Relaxed structures from a DFT study of interstitial F at the Σ5 (310)[001] symmetric tilt grain boundary in fluorite CoSi2

They can include metastable forms and reference structures, such as a clean host or a free molecule. Learned potentials proposed many of the starting structures, and made any amorphous part.

A periodic cell (Co58FSi116), relaxed in r2SCAN with the first 30 atoms held:
175
Lattice="10.6311 0 0 0 8.4046 0 0 0 24.8159" pbc="T T T"
Co 2.725 0.786 0.029
Si 3.656 7.072 0.006
Co 8.019 0.847 0.064
Si 0.061 6.964 0.959
Si 1.296 2.67 1.147
Si 9.299 2.707 1.142
Si 6.72 2.503 1.173
Si 3.938 2.69 1.153
Co 5.468 6.508 1.215
Co 7.831 4.404 1.833
Si 4.041 0.046 1.969
Si 6.635 0.032 1.978
Si 9.235 0.237 1.963
Si 1.421 0.259 1.953
Co 2.629 4.325 1.968
Co 8.079 4.057 22.852
Si 1.355 8.123 22.975
Si 9.35 8.109 22.986
Si 1.401 2.174 23.518
Si 9.254 2.189 23.509
Co 5.449 6.568 23.541
Si 6.733 2.352 23.583
Si 3.936 2.537 23.591
Co 0.077 6.292 23.7
Co 10.608 3.738 24.37
Si 6.377 4.64 24.621
Co 4.04 4.792 24.641
Si 8.87 5.306 24.746
Si 1.798 5.151 24.792
Si 7.248 7.15 24.793
Co 5.317 1.774 2.716
Co 10.61 1.852 2.8
Si 1.36 5.993 2.81
Si 9.263 5.995 2.771
Si 3.978 5.965 2.865
Si 6.685 6.008 2.996
Si 6.624 3.477 3.646
Si 9.244 3.531 3.605
Co 2.658 7.713 3.625
Si 1.343 3.506 3.654
Si 3.989 3.47 3.659
Co 8.012 7.721 3.664
Co 10.604 5.186 4.433
Si 1.321 0.981 4.484
Si 4.003 0.976 4.481
Si 6.637 0.975 4.49
Si 9.319 0.995 4.5
Co 5.313 5.143 4.544
Co 2.664 2.642 5.326
Co 7.971 2.66 5.305
Si 1.325 6.856 5.312
Si 3.988 6.855 5.318
Si 9.313 6.863 5.341
Si 6.655 6.862 5.357
Si 1.332 4.353 6.128
Co 0.003 0.133 6.162
Co 5.325 0.134 6.172
Si 3.98 4.312 6.187
Si 6.674 4.334 6.186
Si 9.312 4.341 6.151
Si 1.329 1.814 7.005
Si 3.987 1.805 7.017
Si 6.671 1.802 7.029
Si 9.304 1.825 7.007
Co 2.658 6.019 7.002
Co 7.993 6.023 7.02
Co 0.035 3.522 7.825
Si 1.318 7.687 7.83
Si 4.005 7.673 7.817
Si 9.305 7.719 7.848
Co 5.358 3.496 7.854
Si 6.651 7.687 7.867
Si 4.007 5.168 8.643
Co 2.612 0.933 8.7
Co 7.987 0.961 8.743
Si 1.356 5.187 8.689
Si 6.71 5.15 8.693
Si 9.346 5.209 8.675
Si 3.967 2.642 9.418
Si 9.315 2.673 9.434
Si 1.329 2.671 9.555
Si 6.676 2.723 9.595
Co 5.343 6.809 9.599
Co 0.004 6.948 9.556
Si 4.016 0.105 10.196
Si 6.65 0.098 10.365
Co 2.761 4.301 10.368
Co 8.132 4.345 10.394
Si 1.262 0.204 10.475
Si 9.3 0.255 10.528
Co 5.217 1.84 11.12
Si 1.343 6.017 11.113
Si 9.181 6.241 11.121
Si 6.669 5.871 11.188
Si 3.935 6.04 11.153
Co 10.505 2.107 11.284
Co 10.354 4.694 12.148
Si 1.644 3.557 12.187
Si 4.25 3.792 12.24
Co 6.546 3.627 12.282
Si 3.727 0.858 12.377
Si 6.976 1.335 12.429
F 2.334 1.773 12.408
Si 8.742 3.137 12.356
Co 2.602 7.37 12.509
Co 7.856 7.633 12.452
Si 10.502 1.443 13.381
Co 5.173 1.867 13.639
Si 1.245 5.724 13.592
Si 6.65 5.707 13.573
Si 3.904 5.854 13.614
Si 9.207 5.883 13.619
Co 2.724 4.025 14.238
Co 8.016 4.092 14.371
Si 1.359 8.168 14.37
Si 9.158 8.206 14.411
Si 6.564 8.363 14.411
Si 3.969 8.315 14.494
Si 1.312 2.415 15.186
Co 5.301 6.614 15.159
Si 9.233 2.412 15.265
Si 6.634 2.457 15.291
Co 10.604 6.597 15.261
Si 3.904 2.418 15.388
Si 1.35 4.89 16.038
Co 2.597 0.686 16.079
Co 7.925 0.703 16.087
Si 3.969 4.918 16.066
Si 6.634 4.926 16.086
Si 9.267 4.909 16.095
Co 10.63 3.22 16.871
Si 1.302 7.413 16.938
Si 3.978 7.425 16.942
Si 6.602 7.425 16.927
Si 9.271 7.437 16.943
Co 5.292 3.266 16.961
Co 2.654 5.743 17.743
Si 1.304 1.541 17.758
Si 3.967 1.539 17.771
Si 9.282 1.549 17.753
Si 6.61 1.557 17.772
Co 7.937 5.759 17.768
Si 1.324 4.053 18.564
Si 3.966 4.076 18.635
Si 6.627 4.085 18.624
Si 9.277 4.05 18.558
Co 5.293 8.265 18.623
Co 10.616 8.271 18.601
Co 2.643 2.369 19.436
Co 7.953 2.388 19.445
Si 1.329 6.582 19.439
Si 9.288 6.584 19.435
Si 3.97 6.578 19.475
Si 6.639 6.598 19.482
Si 9.284 0.707 20.244
Co 10.604 4.875 20.226
Si 1.347 0.67 20.257
Si 3.993 0.722 20.315
Si 6.623 0.716 20.291
Co 5.298 4.896 20.339
Si 1.269 3.163 21.072
Si 3.913 3.244 21.114
Si 6.681 3.25 21.128
Si 9.321 3.175 21.091
Co 2.664 7.44 21.181
Co 8.016 7.469 21.168
Si 1.314 5.743 21.853
Si 6.726 5.707 21.903
Si 9.324 5.731 21.922
Co 10.628 1.368 21.965
Co 5.309 1.629 22.041
Si 3.951 5.662 22.065
Co 2.451 4.04 22.781
Si 4.025 8.317 22.787
Si 6.652 8.324 22.759

A periodic cell (Co58FSi116), relaxed in r2SCAN with the first 30 atoms held:
175
Lattice="10.6311 0 0 0 8.4046 0 0 0 24.8159" pbc="T T T"
Co 2.725 0.786 0.029
Si 3.656 7.072 0.006
Co 8.019 0.847 0.064
Si 0.061 6.964 0.959
Si 1.296 2.67 1.147
Si 9.299 2.707 1.142
Si 6.72 2.503 1.173
Si 3.938 2.69 1.153
Co 5.468 6.508 1.215
Co 7.831 4.404 1.833
Si 4.041 0.046 1.969
Si 6.635 0.032 1.978
Si 9.235 0.237 1.963
Si 1.421 0.259 1.953
Co 2.629 4.325 1.968
Co 8.079 4.057 22.852
Si 1.355 8.123 22.975
Si 9.35 8.109 22.986
Si 1.401 2.174 23.518
Si 9.254 2.189 23.509
Co 5.449 6.568 23.541
Si 6.733 2.352 23.583
Si 3.936 2.537 23.591
Co 0.077 6.292 23.7
Co 10.608 3.738 24.37
Si 6.377 4.64 24.621
Co 4.04 4.792 24.641
Si 8.87 5.306 24.746
Si 1.798 5.151 24.792
Si 7.248 7.15 24.793
Co 5.313 1.774 2.712
Co 10.604 1.854 2.797
Si 1.355 5.993 2.805
Si 9.255 6.001 2.763
Si 3.969 5.968 2.864
Si 6.681 6.006 2.993
Si 1.333 3.51 3.647
Si 6.607 3.481 3.642
Si 9.231 3.531 3.604
Co 2.651 7.714 3.625
Si 3.982 3.471 3.653
Co 7.999 7.725 3.659
Co 10.592 5.191 4.424
Si 1.311 0.984 4.476
Si 3.991 0.979 4.476
Si 6.621 0.975 4.488
Si 9.296 1.007 4.491
Co 5.299 5.147 4.539
Co 2.657 2.647 5.317
Co 7.939 2.662 5.304
Si 1.309 6.86 5.304
Si 3.97 6.855 5.325
Si 6.626 6.872 5.344
Si 9.297 6.868 5.327
Co 10.608 0.142 6.146
Si 1.313 4.353 6.111
Si 9.27 4.357 6.124
Co 5.302 0.14 6.171
Si 3.961 4.321 6.183
Si 6.636 4.332 6.197
Si 1.312 1.817 6.972
Si 3.974 1.815 7.016
Si 6.632 1.82 7.038
Si 9.262 1.82 7.007
Co 2.634 6.011 7.007
Co 7.955 6.042 6.993
Co 10.621 3.524 7.779
Si 1.303 7.699 7.787
Si 3.985 7.67 7.827
Si 9.26 7.733 7.82
Co 5.301 3.512 7.881
Si 6.606 7.689 7.875
Si 9.323 5.233 8.623
Co 2.621 0.935 8.681
Si 3.914 5.143 8.693
Si 1.284 5.212 8.657
Si 6.671 5.17 8.664
Co 7.937 0.96 8.758
Si 1.305 2.675 9.411
Si 9.286 2.667 9.44
Si 3.913 2.675 9.461
Co 10.597 6.992 9.523
Si 6.649 2.748 9.603
Co 5.277 6.772 9.604
Si 3.985 0.093 10.267
Si 1.223 0.247 10.306
Co 8.114 4.394 10.321
Si 6.589 0.071 10.362
Co 2.527 4.285 10.447
Si 9.252 0.288 10.56
Co 5.2 1.842 11.121
Si 1.343 6.161 11.079
Si 9.184 6.237 11.097
Co 10.626 2.113 11.217
Si 6.657 5.884 11.17
Si 3.877 6.013 11.157
Co 10.578 4.664 11.996
Co 6.55 3.646 12.224
Si 4.195 3.728 12.236
Si 8.782 3.282 12.257
Si 3.598 1.091 12.407
Si 7.02 1.349 12.386
Si 1.703 3.309 12.44
Co 2.62 7.471 12.469
Co 7.894 7.62 12.458
Si 1.27 0.991 12.613
Si 9.305 5.751 13.545
Co 5.227 1.87 13.64
Si 1.304 5.699 13.566
Si 6.683 5.716 13.551
Si 3.93 5.883 13.594
F 9.712 1.314 14.035
Co 2.785 4.044 14.306
Co 8.001 4.073 14.364
Si 9.076 8.086 14.44
Si 6.59 8.373 14.393
Si 1.477 8.125 14.508
Si 4.049 8.339 14.469
Co 5.338 6.612 15.147
Co 10.622 6.63 15.195
Si 1.535 2.418 15.303
Si 6.638 2.441 15.317
Si 4.012 2.421 15.428
Si 9.133 2.449 15.367
Si 1.379 4.922 16.046
Co 2.705 0.67 16.131
Co 7.899 0.673 16.131
Si 4.025 4.933 16.097
Si 6.665 4.933 16.084
Si 9.3 4.932 16.06
Co 0.042 3.182 16.772
Si 6.615 7.388 16.948
Si 9.303 7.44 16.942
Co 5.34 3.282 17.011
Si 1.332 7.412 16.962
Si 4.037 7.404 16.962
Si 1.348 1.524 17.774
Si 4.021 1.543 17.819
Si 9.309 1.525 17.753
Si 6.627 1.558 17.811
Co 2.672 5.744 17.754
Co 7.99 5.746 17.765
Si 1.334 4.04 18.547
Si 9.332 4.03 18.523
Si 6.679 4.089 18.649
Co 0.011 8.266 18.603
Co 5.329 8.251 18.65
Si 3.98 4.079 18.655
Co 2.654 2.37 19.448
Co 8 2.385 19.447
Si 1.349 6.577 19.45
Si 9.312 6.582 19.443
Si 3.99 6.575 19.493
Si 6.673 6.582 19.484
Co 10.622 4.864 20.212
Si 1.362 0.665 20.276
Si 4.006 0.713 20.321
Si 6.654 0.72 20.305
Si 9.308 0.693 20.255
Co 5.32 4.891 20.349
Si 1.281 3.159 21.078
Si 3.927 3.245 21.123
Si 6.7 3.241 21.127
Si 9.341 3.176 21.099
Co 2.674 7.435 21.191
Co 8.032 7.463 21.174
Si 1.316 5.737 21.856
Si 6.741 5.709 21.91
Si 9.341 5.72 21.919
Co 0.003 1.372 21.972
Co 5.318 1.626 22.042
Si 3.958 5.657 22.068
Co 2.455 4.041 22.785
Si 4.03 8.32 22.794
Si 6.658 8.32 22.761

A periodic cell (Co58FSi116), relaxed in r2SCAN with the first 30 atoms held:
175
Lattice="10.6311 0 0 0 8.4046 0 0 0 24.8159" pbc="T T T"
Co 2.725 0.786 0.029
Si 3.656 7.072 0.006
Co 8.019 0.847 0.064
Si 0.061 6.964 0.959
Si 1.296 2.67 1.147
Si 9.299 2.707 1.142
Si 6.72 2.503 1.173
Si 3.938 2.69 1.153
Co 5.468 6.508 1.215
Co 7.831 4.404 1.833
Si 4.041 0.046 1.969
Si 6.635 0.032 1.978
Si 9.235 0.237 1.963
Si 1.421 0.259 1.953
Co 2.629 4.325 1.968
Co 8.079 4.057 22.852
Si 1.355 8.123 22.975
Si 9.35 8.109 22.986
Si 1.401 2.174 23.518
Si 9.254 2.189 23.509
Co 5.449 6.568 23.541
Si 6.733 2.352 23.583
Si 3.936 2.537 23.591
Co 0.077 6.292 23.7
Co 10.608 3.738 24.37
Si 6.377 4.64 24.621
Co 4.04 4.792 24.641
Si 8.87 5.306 24.746
Si 1.798 5.151 24.792
Si 7.248 7.15 24.793
Co 5.316 1.775 2.713
Co 10.607 1.853 2.798
Si 1.36 5.996 2.804
Si 9.259 6.001 2.766
Si 3.974 5.967 2.864
Si 6.685 6.01 2.995
Si 6.614 3.483 3.64
Si 9.238 3.534 3.6
Co 2.658 7.716 3.623
Si 1.34 3.509 3.652
Si 3.988 3.472 3.657
Co 8.004 7.725 3.663
Co 10.601 5.193 4.424
Si 1.32 0.987 4.476
Si 3.999 0.98 4.479
Si 6.629 0.976 4.489
Si 9.308 1.003 4.493
Co 5.308 5.148 4.54
Co 2.667 2.643 5.324
Co 7.951 2.668 5.297
Si 1.322 6.862 5.301
Si 3.987 6.864 5.319
Si 9.307 6.869 5.331
Si 6.641 6.87 5.356
Co 0.001 0.14 6.149
Si 1.335 4.362 6.11
Si 9.29 4.353 6.126
Co 5.311 0.145 6.174
Si 3.973 4.319 6.185
Si 6.65 4.337 6.198
Si 1.335 1.81 6.997
Si 3.977 1.813 7.035
Si 6.637 1.829 7.022
Si 9.284 1.825 6.982
Co 2.66 6.028 6.989
Co 7.977 6.033 7.014
Co 0.019 3.524 7.776
Si 1.336 7.704 7.802
Si 3.999 7.686 7.848
Si 9.288 7.728 7.807
Co 5.318 3.519 7.882
Si 6.617 7.684 7.868
Si 1.316 5.217 8.642
Si 9.349 5.219 8.643
Co 2.625 0.933 8.728
Co 7.942 0.968 8.72
Si 3.949 5.172 8.675
Si 6.706 5.154 8.692
Si 9.307 2.671 9.378
Si 1.324 2.675 9.465
Si 3.923 2.694 9.46
Co 0.02 6.988 9.52
Si 6.641 2.723 9.609
Co 5.319 6.788 9.606
Si 3.987 0.094 10.322
Si 9.331 0.214 10.321
Si 6.596 0.106 10.354
Co 8.159 4.315 10.368
Co 2.581 4.358 10.396
Si 1.308 0.267 10.543
Co 5.164 1.857 11.138
Si 1.366 6.176 11.105
Si 9.239 6.17 11.074
Co 10.542 2.094 11.192
Si 6.689 5.863 11.159
Si 3.897 6.062 11.158
Co 10.615 4.615 12.001
Si 1.778 3.163 12.243
Co 6.521 3.684 12.24
Si 4.199 3.773 12.202
Si 3.343 1.245 12.371
Si 6.926 1.362 12.425
Si 8.765 3.283 12.415
Co 7.879 7.568 12.387
Co 2.594 7.528 12.505
Si 9.319 0.976 12.616
Si 1.311 5.654 13.549
Co 5.138 1.874 13.628
Si 6.662 5.728 13.555
Si 9.315 5.727 13.567
Si 3.903 5.888 13.582
F 0.851 1.357 14.11
Co 2.781 3.991 14.259
Co 7.969 4.111 14.404
Si 6.561 8.344 14.399
Si 3.998 8.38 14.405
Si 1.515 8.078 14.454
Si 9.145 8.096 14.48
Co 5.3 6.622 15.136
Co 0.023 6.607 15.195
Si 9.101 2.446 15.345
Si 6.597 2.455 15.3
Si 3.989 2.394 15.434
Si 1.52 2.454 15.377
Si 1.365 4.914 16.036
Co 7.921 0.682 16.078
Si 4 4.922 16.066
Si 6.628 4.947 16.101
Si 9.285 4.935 16.084
Co 2.714 0.654 16.165
Co 0.005 3.19 16.795
Si 1.327 7.42 16.947
Si 6.605 7.411 16.935
Si 9.303 7.425 16.95
Co 5.316 3.28 17.008
Si 4.031 7.388 16.955
Co 2.66 5.731 17.742
Si 1.325 1.515 17.771
Si 4.02 1.544 17.831
Si 6.63 1.549 17.784
Si 9.288 1.53 17.76
Co 7.965 5.763 17.771
Si 9.303 4.041 18.539
Si 1.316 4.039 18.552
Si 6.659 4.09 18.645
Co -0.001 8.262 18.601
Co 5.325 8.252 18.645
Si 3.964 4.074 18.653
Co 2.637 2.369 19.447
Co 7.978 2.383 19.446
Si 1.343 6.572 19.444
Si 9.301 6.584 19.446
Si 3.98 6.573 19.48
Si 6.659 6.587 19.493
Co 10.612 4.867 20.217
Si 1.351 0.661 20.274
Si 4 0.715 20.32
Si 6.644 0.716 20.303
Si 9.297 0.694 20.254
Co 5.306 4.89 20.348
Si 1.269 3.159 21.079
Si 3.919 3.241 21.121
Si 6.691 3.244 21.129
Si 9.329 3.174 21.097
Co 2.67 7.434 21.185
Co 8.024 7.462 21.177
Si 1.313 5.739 21.857
Si 6.733 5.705 21.909
Si 9.334 5.722 21.922
Co 10.629 1.371 21.971
Co 5.313 1.626 22.043
Si 3.952 5.659 22.071
Co 2.453 4.039 22.784
Si 4.026 8.317 22.791
Si 6.655 8.323 22.763

A periodic cell (Co58FSi116), relaxed in r2SCAN with the first 30 atoms held:
175
Lattice="10.6311 0 0 0 8.4046 0 0 0 24.8159" pbc="T T T"
Co 2.725 0.786 0.029
Si 3.656 7.072 0.006
Co 8.019 0.847 0.064
Si 0.061 6.964 0.959
Si 1.296 2.67 1.147
Si 9.299 2.707 1.142
Si 6.72 2.503 1.173
Si 3.938 2.69 1.153
Co 5.468 6.508 1.215
Co 7.831 4.404 1.833
Si 4.041 0.046 1.969
Si 6.635 0.032 1.978
Si 9.235 0.237 1.963
Si 1.421 0.259 1.953
Co 2.629 4.325 1.968
Co 8.079 4.057 22.852
Si 1.355 8.123 22.975
Si 9.35 8.109 22.986
Si 1.401 2.174 23.518
Si 9.254 2.189 23.509
Co 5.449 6.568 23.541
Si 6.733 2.352 23.583
Si 3.936 2.537 23.591
Co 0.077 6.292 23.7
Co 10.608 3.738 24.37
Si 6.377 4.64 24.621
Co 4.04 4.792 24.641
Si 8.87 5.306 24.746
Si 1.798 5.151 24.792
Si 7.248 7.15 24.793
Co 5.313 1.774 2.719
Co 10.604 1.851 2.802
Si 1.348 5.986 2.82
Si 9.262 5.995 2.778
Si 3.967 5.97 2.863
Si 6.681 6.004 2.994
Si 9.235 3.527 3.611
Co 2.645 7.714 3.626
Si 1.331 3.507 3.652
Si 3.974 3.465 3.662
Si 6.615 3.477 3.65
Co 8.003 7.722 3.662
Si 1.301 0.974 4.492
Si 3.983 0.981 4.483
Si 6.627 0.974 4.493
Si 9.309 0.994 4.506
Co 5.297 5.141 4.538
Co 10.593 5.179 4.454
Co 2.635 2.643 5.333
Co 7.96 2.656 5.317
Si 1.31 6.86 5.32
Si 3.969 6.854 5.316
Si 6.625 6.87 5.34
Si 9.3 6.869 5.34
Si 1.297 4.334 6.149
Co 5.3 0.135 6.165
Co 10.614 0.136 6.184
Si 3.958 4.313 6.178
Si 6.64 4.325 6.189
Si 9.288 4.337 6.161
Si 1.301 1.819 7.015
Si 3.959 1.793 7.023
Si 6.634 1.806 7.036
Si 9.272 1.815 7.033
Co 2.646 6.015 7.004
Co 7.949 6.042 6.992
Si 3.988 7.668 7.827
Co 5.302 3.496 7.857
Co 10.621 3.517 7.889
Si 1.281 7.682 7.858
Si 6.596 7.675 7.867
Si 9.285 7.717 7.876
Si 1.369 5.202 8.634
Si 9.255 5.245 8.608
Co 2.611 0.903 8.701
Co 7.925 0.927 8.748
Si 3.948 5.136 8.69
Si 6.643 5.16 8.659
Si 3.934 2.651 9.439
Si 1.346 2.591 9.521
Si 9.227 2.589 9.495
Si 6.613 2.707 9.605
Co 5.286 6.789 9.603
Co 10.613 6.873 9.593
Si 3.984 0.094 10.264
Co 8.066 4.365 10.312
Co 10.611 4.401 10.284
Si 6.602 0.074 10.381
Co 2.612 4.269 10.446
Si 1.272 0.185 10.498
Si 9.258 0.18 10.527
Co 5.165 1.81 11.138
Si 1.412 6.102 11.097
Co 10.568 1.997 11.235
Si 6.667 5.898 11.164
Si 3.918 6.014 11.17
Si 9.214 6.12 11.228
Si 8.835 3.288 12.228
Co 6.566 3.602 12.233
Si 4.247 3.752 12.242
Si 1.87 2.844 12.266
Si 3.408 1.077 12.379
Si 6.96 1.356 12.416
Co 7.843 7.674 12.451
Co 2.524 7.4 12.55
F 0.502 4.457 13.129
Si 10.586 1.495 13.346
Si 6.648 5.727 13.549
Co 5.143 1.86 13.627
Si 3.953 5.866 13.585
Si 9.16 5.945 13.603
Si 1.413 5.756 13.729
Co 2.918 3.958 14.263
Co 8.034 4.104 14.299
Si 1.372 8.247 14.41
Si 3.98 8.343 14.432
Si 9.188 8.258 14.387
Si 6.569 8.391 14.398
Co 5.321 6.636 15.145
Si 1.41 2.42 15.187
Si 9.283 2.446 15.208
Co 10.628 6.612 15.22
Si 6.66 2.481 15.252
Si 3.993 2.379 15.445
Si 9.296 4.914 16.046
Co 2.64 0.692 16.108
Co 7.967 0.74 16.056
Si 1.403 4.894 16.052
Si 4.037 4.926 16.086
Si 6.667 4.938 16.06
Co 0.041 3.235 16.836
Si 1.318 7.419 16.933
Si 4.018 7.437 16.931
Si 6.64 7.447 16.904
Si 9.301 7.458 16.921
Co 5.351 3.273 16.98
Si 9.316 1.569 17.733
Co 2.684 5.753 17.733
Co 7.975 5.77 17.738
Si 4.01 1.545 17.796
Si 1.33 1.553 17.763
Si 6.655 1.558 17.762
Si 9.31 4.059 18.534
Si 1.349 4.06 18.562
Si 3.994 4.084 18.634
Si 6.669 4.106 18.628
Co 0.005 8.284 18.592
Co 5.336 8.267 18.619
Co 2.664 2.379 19.441
Co 7.984 2.399 19.436
Si 1.348 6.589 19.43
Si 9.31 6.593 19.422
Si 3.995 6.59 19.471
Si 6.671 6.598 19.471
Si 9.302 0.712 20.232
Co 10.622 4.88 20.217
Si 1.364 0.679 20.257
Si 4.013 0.72 20.309
Si 6.65 0.728 20.289
Co 5.321 4.904 20.337
Si 1.28 3.165 21.072
Si 9.337 3.183 21.091
Si 3.932 3.254 21.116
Si 6.697 3.251 21.122
Co 2.676 7.445 21.177
Co 8.035 7.473 21.163
Si 1.323 5.75 21.851
Si 6.739 5.716 21.903
Si 9.334 5.728 21.915
Co 0.001 1.37 21.964
Co 5.318 1.63 22.038
Si 3.96 5.665 22.059
Co 2.456 4.044 22.781
Si 4.031 8.32 22.786
Si 6.659 8.32 22.754

A periodic cell (Co58FSi116), relaxed in r2SCAN with the first 30 atoms held:
175
Lattice="10.6311 0 0 0 8.4046 0 0 0 24.8159" pbc="T T T"
Co 2.725 0.786 0.029
Si 3.656 7.072 0.006
Co 8.019 0.847 0.064
Si 0.061 6.964 0.959
Si 1.296 2.67 1.147
Si 9.299 2.707 1.142
Si 6.72 2.503 1.173
Si 3.938 2.69 1.153
Co 5.468 6.508 1.215
Co 7.831 4.404 1.833
Si 4.041 0.046 1.969
Si 6.635 0.032 1.978
Si 9.235 0.237 1.963
Si 1.421 0.259 1.953
Co 2.629 4.325 1.968
Co 8.079 4.057 22.852
Si 1.355 8.123 22.975
Si 9.35 8.109 22.986
Si 1.401 2.174 23.518
Si 9.254 2.189 23.509
Co 5.449 6.568 23.541
Si 6.733 2.352 23.583
Si 3.936 2.537 23.591
Co 0.077 6.292 23.7
Co 10.608 3.738 24.37
Si 6.377 4.64 24.621
Co 4.04 4.792 24.641
Si 8.87 5.306 24.746
Si 1.798 5.151 24.792
Si 7.248 7.15 24.793
Co 5.315 1.775 2.715
Co 10.605 1.853 2.802
Si 1.358 5.995 2.808
Si 9.257 6.001 2.768
Si 3.972 5.97 2.869
Si 6.681 6.009 2.998
Si 6.61 3.485 3.646
Si 9.233 3.531 3.607
Co 2.653 7.718 3.627
Si 1.337 3.509 3.653
Si 3.986 3.474 3.659
Co 8.002 7.726 3.663
Co 10.597 5.194 4.426
Si 1.309 0.984 4.489
Si 3.995 0.982 4.482
Si 6.626 0.977 4.492
Si 9.308 1 4.508
Co 5.303 5.152 4.548
Co 2.663 2.646 5.325
Co 7.943 2.665 5.31
Si 1.314 6.865 5.31
Si 3.978 6.866 5.328
Si 9.301 6.871 5.335
Si 6.635 6.876 5.355
Si 1.326 4.36 6.113
Si 9.276 4.359 6.126
Co 10.62 0.132 6.178
Co 5.307 0.152 6.181
Si 3.966 4.324 6.191
Si 6.644 4.34 6.206
Si 1.319 1.818 6.987
Si 3.972 1.822 7.041
Si 9.275 1.824 7.004
Co 2.641 6.027 7.002
Co 7.971 6.047 7.013
Si 6.639 1.831 7.051
Co 0.001 3.523 7.771
Si 1.308 7.697 7.841
Si 3.979 7.693 7.842
Co 5.309 3.526 7.896
Si 6.62 7.698 7.865
Si 9.29 7.727 7.861
Si 1.297 5.208 8.647
Si 9.328 5.212 8.639
Co 2.6 0.946 8.715
Si 3.927 5.176 8.688
Si 6.692 5.17 8.686
Co 7.965 0.975 8.755
Si 1.304 2.695 9.449
Si 9.324 2.673 9.447
Si 3.891 2.711 9.464
Si 6.653 2.744 9.632
Co 5.298 6.807 9.598
Co 10.628 6.928 9.583
Si 3.971 0.119 10.304
Si 6.599 0.102 10.32
Si 9.348 0.254 10.442
Co 8.138 4.348 10.363
Co 2.533 4.363 10.425
Si 1.299 0.277 10.508
Co 5.161 1.883 11.113
Si 1.457 6.262 11.114
Si 9.127 6.255 11.12
Si 6.631 5.856 11.171
Si 3.921 6.056 11.169
Co 0.002 2.099 11.253
Co 0.026 4.737 11.82
Si 4.131 3.767 12.175
Co 6.441 3.782 12.23
Si 3.365 1.25 12.378
Si 1.711 3.185 12.357
Si 8.817 3.5 12.393
Si 6.603 1.015 12.494
F 8.137 1.712 12.453
Co 7.797 7.415 12.539
Co 2.658 7.548 12.513
Si 0.022 1.4 13.363
Si 1.308 5.675 13.537
Co 5.047 2.06 13.607
Si 6.623 5.681 13.602
Si 9.33 5.747 13.556
Si 3.913 5.889 13.608
Co 2.78 3.992 14.252
Co 7.981 4.081 14.383
Si 9.238 8.137 14.373
Si 1.427 8.156 14.404
Si 3.999 8.389 14.413
Si 6.663 8.203 14.488
Si 1.372 2.389 15.217
Si 9.287 2.409 15.204
Co 0.034 6.538 15.21
Co 5.284 6.619 15.189
Si 6.639 2.431 15.256
Si 3.931 2.401 15.458
Co 7.982 0.688 16.043
Si 1.393 4.867 16.034
Co 2.637 0.675 16.117
Si 4.002 4.908 16.087
Si 6.646 4.92 16.103
Si 9.284 4.891 16.072
Co 0.026 3.208 16.853
Si 1.325 7.388 16.926
Si 6.638 7.412 16.947
Si 9.323 7.411 16.904
Co 5.327 3.243 16.986
Si 3.996 7.42 16.953
Si 9.309 1.539 17.731
Si 1.326 1.531 17.772
Si 4 1.524 17.806
Si 6.657 1.536 17.752
Co 2.674 5.726 17.75
Co 7.976 5.757 17.766
Si 9.306 4.039 18.546
Si 1.338 4.04 18.566
Si 3.988 4.066 18.643
Si 6.66 4.084 18.628
Co 0.007 8.258 18.584
Co 5.332 8.255 18.627
Co 2.657 2.364 19.447
Co 7.981 2.378 19.433
Si 1.346 6.573 19.438
Si 9.31 6.582 19.435
Si 3.99 6.576 19.477
Si 6.667 6.585 19.484
Si 9.305 0.694 20.23
Co 10.619 4.869 20.227
Si 1.355 0.662 20.261
Si 4.011 0.711 20.314
Si 6.646 0.717 20.293
Co 5.317 4.89 20.339
Si 1.277 3.155 21.075
Si 3.926 3.244 21.119
Si 6.699 3.241 21.12
Si 9.332 3.171 21.091
Co 2.675 7.437 21.181
Co 8.03 7.466 21.168
Si 1.322 5.745 21.855
Si 6.735 5.707 21.906
Si 9.333 5.724 21.92
Co 10.629 1.367 21.964
Co 5.317 1.627 22.04
Si 3.961 5.658 22.062
Co 2.455 4.04 22.781
Si 4.03 8.318 22.788
Si 6.659 8.32 22.758
